Relaxed crystal structures

InAl3P4 (P-43m), relaxed in HSE06:
{"group": "P-43m", "cell": {"a": 5.577}, "sites": [["In", "1a", 0, 0, 0], ["Al", "3c", 0, 0.5, 0.5], ["P", "4e", 0.2607, 0.2607, 0.2607]]}

InAlSe2 (I4/mcm), relaxed in HSE06:
{"group": "I4/mcm", "cell": {"a": 8.268, "c": 6.036}, "sites": [["In", "4c", 0, 0, 0], ["Al", "4b", 0, 0.5, 0.25], ["Se", "8h", 0.1586, 0.6586, 0]]}

InAlSeS2 (Cmc21), relaxed in HSE06:
{"group": "Cmc2_1", "cell": {"a": 3.852, "b": 21.35, "c": 6.211}, "sites": [["In", "4a", 0, 0.1746, 0], ["Al", "4a", 0, 0.371, 0.0575], ["Se", "4a", 0, 0.0769, 0.7056], ["S", "4a", 0, 0.2779, 0.2399], ["S", "4a", 0, 0.3777, 0.7004]]}

InAl3N4 (Cm), relaxed in HSE06:
{"group": "Cm", "cell": {"a": 11.744, "b": 3.201, "c": 5.567, "beta": 117.88}, "sites": [["In", "2a", 0, 0, 0], ["Al", "2a", 0.2444, 0, 0.5815], ["Al", "2a", 0.4967, 0, 0.5039], ["Al", "2a", 0.7547, 0, 0.0937], ["N", "2a", 0.2036, 0, 0.2049], ["N", "2a", 0.4238, 0, 0.7357], ["N", "2a", 0.6863, 0, 0.6949], ["N", "2a", 0.938, 0, 0.2983]]}

In2AlN3 (Cmc21), relaxed in HSE06:
{"group": "Cmc2_1", "cell": {"a": 10.183, "b": 5.859, "c": 5.428}, "sites": [["In", "8b", 0.1619, 0.1736, 0], ["Al", "4a", 0, 0.3407, 0.4982], ["N", "4a", 0, 0.367, 0.1482], ["N", "8b", 0.1517, 0.1811, 0.6016]]}

In2AlP3 (I-4m2), relaxed in HSE06:
{"group": "I-4m2", "cell": {"a": 4.07, "c": 17.249}, "sites": [["In", "4e", 0, 0, 0.3376], ["Al", "2a", 0, 0, 0], ["P", "2c", 0, 0.5, 0.25], ["P", "4f", 0, 0.5, 0.5739]]}

InAlTe3 (Cc), relaxed in HSE06:
{"group": "Cc", "cell": {"a": 7.467, "b": 13.214, "c": 7.378, "beta": 106.14}, "sites": [["In", "4a", 0, 0.2488, 0], ["Al", "4a", 0.0306, 0.4172, 0.5078], ["Te", "4a", 0.3704, 0.0714, 0.636], ["Te", "4a", 0.3839, 0.4223, 0.6438], ["Te", "4a", 0.3975, 0.2557, 0.1013]]}

InAlTe2 (I4/mcm), relaxed in HSE06:
{"group": "I4/mcm", "cell": {"a": 8.57, "c": 6.742}, "sites": [["In", "4a", 0, 0, 0.25], ["Al", "4b", 0, 0.5, 0.25], ["Te", "8h", 0.1673, 0.6673, 0]]}

KInAl2Te4 (I422), relaxed in HSE06:
{"group": "I422", "cell": {"a": 8.567, "c": 6.913}, "sites": [["In", "2a", 0, 0, 0], ["K", "2b", 0, 0, 0.5], ["Al", "4c", 0, 0.5, 0], ["Te", "8j", 0.1651, 0.6651, 0.25]]}
